Relaxed surfaces of Pb2GeO6 (P321)

Miller indices refer to the conventional cell with roughly a = 8.9 Å, c = 4.8 Å. A slab's termination, or an adsorbate's site, needn't be the most stable one. Unless it was free, the lattice is the bulk crystal's, which may come from another functional.

A (30-32) slab (18 Ge, 108 O and 36 Pb atoms), relaxed in r2SCAN:
162
Lattice="8.8668 0 0 0 21.1368 0 0 0 24.3416" pbc="T T F"
O 7.692 8.441 6.948
O 7.018 11.162 6.859
O 4.374 13.858 7.138
O 0.586 21.017 7.145
O 8.127 20.966 7.13
Pb 7.013 5.263 7.392
O 1.218 7.234 7.519
O 7.206 14.697 7.524
O 4.751 7.568 7.571
Pb 5.912 9.323 7.603
O 0.756 14.26 7.64
O 4.231 10.666 7.65
O 5.264 21.044 7.694
O 7.814 3.028 7.813
Pb 7.917 12.684 7.846
O 4.198 17.221 7.798
Ge 0.287 8.651 7.896
O 1.112 17.03 7.898
O 7.251 17.04 7.899
Pb 6.297 1.675 8.02
O 5.005 3.333 7.964
O 1.164 10.167 8.009
Ge 4.434 12.385 8.035
Pb 5.335 15.577 8.12
Ge 8.663 15.859 8.109
O 1.6 2.897 8.244
Pb 7.264 19.151 8.193
O 3.038 19.712 8.938
O 8.716 5.048 8.987
O 5.902 12.559 9.023
O 3.297 5.607 9.13
O 3.04 12.328 9.15
O 6.001 5.878 9.245
Pb 1.432 0.054 9.259
Ge 0.146 3.239 9.32
Pb 3.371 3.328 9.305
Ge 4.55 7.058 9.35
Pb 2.662 17.604 9.283
O 3.327 1.036 9.504
Pb 1.371 6.433 9.486
O 5.646 19.247 9.532
O 0.05 19.453 9.529
Ge 4.558 20.771 9.477
O 8.792 8.217 9.625
Pb 2.619 10.183 9.621
O 0.196 12.411 9.562
Pb 1.707 13.967 9.632
O 5.737 8.642 9.657
O 8.758 1.411 9.783
O 3.003 8.104 9.757
O 3.204 15.417 9.784
O 0.006 15.406 9.853
O 5.925 0.902 9.952
O 5.849 15.331 10.192
O 1.492 3.658 10.615
O 7.605 3.337 10.691
O 7.39 10.871 10.854
O 4.196 17.375 11.04
O 4.666 3.502 11.087
Pb 7.256 8.727 11.106
O 4.257 10.683 11.126
Pb 5.729 12.28 11.13
O 1.412 17.825 11.116
Pb 6.293 4.964 11.157
O 4.699 6.6 11.241
O 1.156 10.581 11.158
O 7.573 17.732 11.166
O 4.355 20.397 11.346
Ge 8.803 12.019 11.396
Ge 4.412 15.576 11.36
Ge 0.045 19.126 11.404
O 1.294 20.57 11.418
Pb 7.322 1.253 11.534
O 1.341 13.267 11.629
O 7.503 13.365 11.608
O 4.236 13.706 11.572
Pb 7.663 15.576 11.602
O 1.36 6.399 11.666
O 7.511 6.623 11.703
Pb 5.73 18.753 11.664
O 7.448 20.245 11.76
O 3.015 1.964 12.582
O 3.078 15.586 12.639
Pb 1.297 3.457 12.678
Pb 3.23 6.634 12.739
O 3.07 8.844 12.734
O 5.775 8.942 12.712
O 5.793 15.811 12.676
O 8.67 8.504 12.77
Pb 2.889 20.956 12.807
O 5.728 1.639 12.923
Ge 4.478 3.083 12.938
Ge 4.369 10.19 12.946
O 8.788 1.812 12.996
Ge 8.845 6.634 12.981
O 0.266 15.61 13.101
O 5.845 4.385 13.225
O 3.139 4.478 13.176
Pb 1.296 9.93 13.212
O 8.69 11.527 13.215
O 5.589 11.629 13.183
Pb 2.823 13.482 13.236
Pb 1.86 17.245 13.184
O 8.629 4.835 13.302
O 0.232 18.708 13.255
O 2.956 11.338 13.488
O 5.926 18.551 13.726
O 3.172 18.872 13.65
O 1.415 6.879 14.15
O 1.492 0.171 14.389
O 4.439 6.803 14.488
O 7.637 6.792 14.558
O 7.436 14.105 14.585
O 4.325 20.799 14.558
Pb 6.141 8.243 14.71
Pb 7.052 12.027 14.721
O 1.303 13.567 14.685
O 4.359 13.993 14.716
O 7.76 0.037 14.838
O 4.483 2.757 14.812
O 1.213 2.962 14.809
O 4.63 9.799 14.78
Ge 0.125 1.439 14.865
Pb 5.804 15.777 14.856
Ge 0.116 15.152 14.992
Pb 7.804 18.882 15.036
Ge 4.579 18.971 15.021
Pb 5.865 1.019 15.083
Pb 7.095 4.605 15.059
O 1.568 16.331 15.096
O 7.473 9.882 15.192
O 7.73 16.602 15.212
O 1.469 9.65 15.319
O 7.472 2.498 15.403
O 4.283 17.161 15.354
Pb 2.83 3.058 16.149
O 6.033 19.312 16.097
Ge 4.229 6.35 16.232
Pb 0.902 6.632 16.222
Ge 0.001 9.825 16.307
O 5.597 12.043 16.332
Pb 1.864 20.535 16.321
O 2.817 5.17 16.442
O 5.546 5.18 16.443
Ge 4.72 13.558 16.445
O 0.572 18.876 16.378
O 8.631 4.989 16.544
Pb 3.484 9.525 16.496
O 3.381 19.182 16.529
O 0.831 1.165 16.648
O 5.189 7.95 16.702
O 8.664 11.544 16.691
Pb 1.479 12.887 16.739
O 2.772 7.513 16.818
O 0.318 14.641 16.771
O 5.652 14.976 16.822
Pb 2.579 16.947 16.949
O 3.693 1.244 17.211
O 5.019 1.193 17.197
O 8.807 8.351 17.204
O 3.258 13.769 17.394
O 2.584 11.048 17.483

A (11-21) slab (12 Ge, 72 O and 24 Pb atoms), relaxed in r2SCAN with the first 43 atoms held:
108
Lattice="10.1022 0 0 -1.5715 9.9792 0 0 0 27.2585" pbc="T T F"
O 1.198 8.41 11.216
O 9.084 1.455 11.259
Ge 7.351 0.721 11.504
O 5.39 4.877 11.528
Ge -0.392 7.42 11.56
O 5.551 0.124 11.67
O 1.724 2.975 11.665
Pb 7.536 4.417 11.949
O 8.038 6.572 11.855
Pb 3.191 8.132 11.949
O 6.711 2.375 12.18
Pb 0.871 1.019 12.331
O 3.032 5.934 12.324
Pb 4.612 1.957 12.483
Pb 1.216 4.86 12.483
O -1.153 8.909 12.469
Pb 6.931 8.108 12.899
O 9.362 3.943 12.965
O 4.99 7.266 12.953
O 2.922 0.774 13.13
Ge 4.639 5.427 13.166
O 0.338 6.765 13.191
O 7.806 0.144 13.254
O 3.979 3.696 13.51
O 6.401 5.101 13.749
O 2.629 8.551 14.051
O 0.119 1.699 14.218
O 5.089 1.144 14.486
O 1.302 4.168 14.529
Ge 3.499 0.154 14.829
Ge -0.431 3.434 14.773
O 7.71 7.591 14.798
O 7.871 2.838 14.94
O 4.043 5.688 14.935
O 0.255 9.286 15.125
Pb 7.082 0.866 15.219
Pb -0.246 7.131 15.219
O 9.03 5.088 15.449
Pb 3.191 3.733 15.6
O 5.352 8.648 15.593
O 2.739 1.644 15.738
Pb 6.931 4.67 15.752
Pb 3.535 7.573 15.752
O 8.097 3.014 7.595
O -0.752 9.873 7.583
O 4.012 6.413 7.725
O 8.947 5.612 7.862
O 5.538 8.755 8
O 9.684 0.024 8.167
O 3.209 2.028 8.25
O 1.54 7.323 8.306
Ge 3.96 8.025 8.413
O 2.961 9.514 8.45
O 5.808 3.822 8.487
Ge 7.605 4.538 8.462
Pb 5.198 1.722 8.815
Pb 0.732 5.438 8.768
O 0.772 3.165 8.924
Pb 9.093 2.004 9.134
O 6.683 6.056 9.071
Pb 0.766 9.178 9.057
Pb 7.147 8.141 9.164
Pb 4.605 5.322 9.51
O 2.641 4.537 9.622
O 7.042 1.17 9.668
Ge 2.347 2.668 9.818
O -0.96 7.975 9.846
O 8.258 3.954 10.043
O 4.076 7.439 10.118
O 1.704 0.94 10.228
O 4.102 2.471 10.534
O 0.283 5.83 10.823
O 6.371 8.977 10.971
O 8.889 0.033 16.249
Pb 0.742 0.863 16.16
O 1.58 6.709 16.348
Ge 6.981 8.191 16.431
O 2.693 9.471 16.431
O -0.038 2.81 16.547
O 5.153 3.57 16.51
O 6.321 6.468 16.725
O 8.734 7.898 17.048
O 6.465 1.32 17.243
O 2.309 4.355 17.474
O 7.289 4.025 17.743
O 3.675 6.838 17.86
O 1.735 0.392 18.123
Ge 5.841 2.899 18.17
Ge 1.876 6.148 18.183
O 6.391 8.455 18.261
O 0.059 5.702 18.415
Pb 2.275 9.721 18.47
O 4.185 1.966 18.598
Pb 9.246 3.572 18.628
Pb 5.636 6.333 18.751
O 1.311 7.831 18.887
Pb 7.276 0.344 18.983
O 9.316 1.154 19.088
Pb -0.939 7.452 19.094
O 5.037 4.307 19.202
Pb 2.948 3.509 19.366
Ge 0.812 0.695 19.635
O 6.802 2.274 19.618
O 3.938 9.336 19.636
O 2.346 5.415 19.845
O 7.482 6.315 19.779
O 1.611 2.085 20.347
O -0.877 9.117 20.427

A (10-12) slab (15 Ge, 90 O and 30 Pb atoms), relaxed in r2SCAN with the first 45 atoms held:
135
Lattice="8.8668 0 0 0 16.1026 0 0 0 25.8839" pbc="T T F"
O 8.69 3.252 11.173
Pb 5.723 7.376 11.305
O 3.116 3.511 11.438
O 5.82 3.626 11.401
Ge 0 7.053 11.363
O 0.24 10.812 11.403
Pb 7.217 14.832 11.493
O 5.865 10.511 11.748
O 3.178 10.802 11.657
O 1.432 1.179 11.827
O 7.612 0.887 11.919
O 7.549 8.179 12.138
Pb 2.783 12.96 12.083
O 4.673 0.878 12.173
Ge 4.433 4.637 12.212
O 1.387 8.064 12.174
Pb 1.29 4.313 12.27
O 4.257 8.438 12.402
O 2.974 14.967 12.808
Pb 6.287 2.183 12.942
O 8.797 5.887 12.86
Ge 4.433 10.234 12.942
Pb 7.734 10.234 12.942
O 5.652 14.57 12.933
O 5.652 5.898 12.951
O 8.797 14.581 13.024
O 2.974 5.502 13.076
O 4.257 12.031 13.482
Pb 1.29 0.052 13.614
O 4.673 3.488 13.711
O 7.549 12.29 13.746
O 1.387 12.405 13.71
Ge 4.433 15.832 13.672
Pb 2.783 7.508 13.801
O 7.612 3.479 13.965
O 1.432 3.187 14.057
O 5.865 9.957 14.135
O 3.178 9.666 14.227
O 3.116 0.855 14.446
Pb 7.217 5.637 14.391
O 5.82 0.74 14.482
O 0.24 9.657 14.481
Ge 0 13.416 14.52
Pb 5.723 13.092 14.579
O 8.69 1.114 14.71
O 8.385 15.919 6.835
O 0.321 8.208 7.113
O 0.781 0.043 7.26
O 3.384 7.863 7.256
Pb 2.361 11.712 7.343
Pb 1.958 2.804 7.579
O 0.143 5.514 7.585
O 4.901 15.721 7.62
O 3.02 13.724 8.031
O 0.048 4.276 8.154
O 2.927 4.919 8.211
Pb 6.76 0.286 8.269
O 0.246 12.965 8.301
O 5.849 4.668 8.418
Pb 1.746 6.786 8.418
Pb 7.845 8.95 8.387
O 5.596 13.149 8.351
Ge 4.201 8.738 8.508
O 4.243 10.49 8.522
Ge 4.491 14.462 8.942
Pb 1.338 14.707 8.911
O 4.048 2.653 9.028
O 5.841 8.268 9.119
O 1.314 10.791 9.12
O 7.479 10.846 9.108
Ge 4.297 4.432 9.182
O 7.555 2.006 9.311
O 1.435 1.822 9.464
Pb 7.357 4.201 9.782
O 3.163 8.117 9.827
O 3.15 15.595 9.754
O 0.277 8.176 9.88
Pb 5.628 11.74 9.88
Ge 0.047 12.015 9.878
O 5.85 15.409 9.978
O 8.64 15.775 9.967
O 7.371 6.273 10.465
Ge 0.002 1.463 10.586
O 4.377 5.609 10.598
O 1.101 5.808 10.553
O 1.26 13.238 10.642
O 4.254 13.239 10.56
Pb 3.278 1.434 10.655
Pb 1.836 9.526 10.736
O 7.441 12.834 10.689
Pb 1.836 10.942 15.148
Pb 3.278 2.932 15.229
O 1.26 7.231 15.242
O 7.441 7.635 15.195
Ge 0.002 2.903 15.298
O 4.254 7.23 15.324
O 1.101 14.66 15.331
O 4.377 14.859 15.286
O 7.371 14.195 15.418
O 8.64 4.694 15.917
O 5.85 5.059 15.906
Ge 0.047 8.453 16.006
Pb 5.628 8.729 16.004
O 0.277 12.292 16.004
Pb 7.357 0.165 16.102
O 3.15 4.873 16.13
O 3.163 12.351 16.057
O 1.435 2.544 16.42
O 7.555 2.36 16.573
Ge 4.297 16.036 16.701
O 7.479 9.623 16.776
O 1.314 9.678 16.764
O 5.841 12.2 16.765
O 4.048 1.713 16.856
Ge 4.491 6.007 16.942
Pb 1.338 5.762 16.973
O 4.243 9.978 17.362
Ge 4.201 11.73 17.376
O 5.596 7.319 17.533
Pb 7.845 11.519 17.497
Pb 1.746 13.682 17.466
O 5.849 15.8 17.466
Pb 6.76 4.08 17.615
O 0.246 7.504 17.582
O 0.048 0.09 17.73
O 2.927 15.549 17.673
O 3.02 6.744 17.853
Pb 1.958 1.562 18.305
O 4.901 4.747 18.264
O 0.143 14.954 18.299
Pb 2.361 8.756 18.541
O 0.781 4.322 18.624
O 3.384 12.605 18.628
O 0.321 12.26 18.771
O 8.385 4.549 19.049

A (10-11) slab (9 Ge, 54 O and 18 Pb atoms), relaxed in r2SCAN with the first 33 atoms held:
81
Lattice="8.8668 0 0 4.4334 9.0774 0 0 0 26.5797" pbc="T T F"
O 3.116 2.971 11.115
O 5.82 2.869 11.18
O 8.69 3.288 11.305
Pb 3.3 5.163 11.37
Ge 8.867 5.163 11.37
O 8.69 7.038 11.436
O 11.983 7.356 11.625
O 5.82 7.457 11.561
Ge 4.433 8.641 12.088
Pb 10.156 8.344 12.227
O 4.364 0.938 12.397
O 1.219 0.972 12.482
O 10.298 5.199 12.595
O 7.408 0.62 12.704
O 7.612 4.941 12.758
Pb 7.217 2.745 12.895
O 4.673 4.996 13.006
Pb 6.287 6.454 13.418
O 4.673 7.912 13.83
Pb 2.783 1.085 13.941
O 2.974 3.21 14.132
O 7.612 7.967 14.078
O 10.298 7.709 14.241
O 5.652 2.859 14.354
O 8.797 2.892 14.439
Pb 10.156 4.564 14.609
Ge 4.433 4.267 14.748
O 3.116 5.552 15.21
O 5.82 5.451 15.275
O 8.69 5.87 15.4
O 4.257 0.542 15.531
Ge 8.867 7.745 15.465
Pb 12.167 7.745 15.465
O 8.857 4.225 6.928
O 8.284 1.055 6.963
Pb 3.592 2.988 7.095
O 5.363 4.759 7.478
O 2.897 5.104 7.464
Ge 8.846 2.612 7.577
Pb 9.865 5.797 8.118
Ge 4.346 6.168 8.16
O 8.685 7.45 8.188
O 11.743 7.339 8.273
O 5.565 7.472 8.288
O 1.554 2.463 8.39
Pb 7.368 0.271 8.827
O 4.706 2.407 8.919
O 7.681 2.51 8.94
Pb 6.172 3.946 9.327
Pb 7.148 7.573 9.734
O 4.594 5.443 9.816
O 7.62 5.368 9.911
O 3.004 0.613 10.021
O 10.28 5.118 10.105
O 5.715 0.277 10.213
O 8.871 0.31 10.338
Pb 1.338 2.004 10.513
Ge 4.463 1.664 10.632
O 1.463 1.034 15.662
O 7.651 0.84 15.967
Ge 8.932 2.208 16.233
Pb 5.77 1.833 16.365
O 4.337 3.465 16.474
O 10.004 3.744 16.546
O 10.346 7.655 16.74
O 7.428 3.177 16.918
O 7.632 7.555 16.863
O 4.676 7.608 17.035
Pb 7.147 5.346 17.065
Pb 6.334 9.043 17.555
Pb 2.688 3.19 17.871
O 9.7 1.756 17.992
O 5.017 1.197 18.351
O 3.633 1.291 18.437
O 5.468 5.332 18.419
Pb 10.298 6.467 18.542
O 8.508 5.573 18.738
Ge 4.687 6.875 18.713
O 2.729 4.856 18.981
O 5.866 8.015 19.341
O 11.982 7.37 19.376
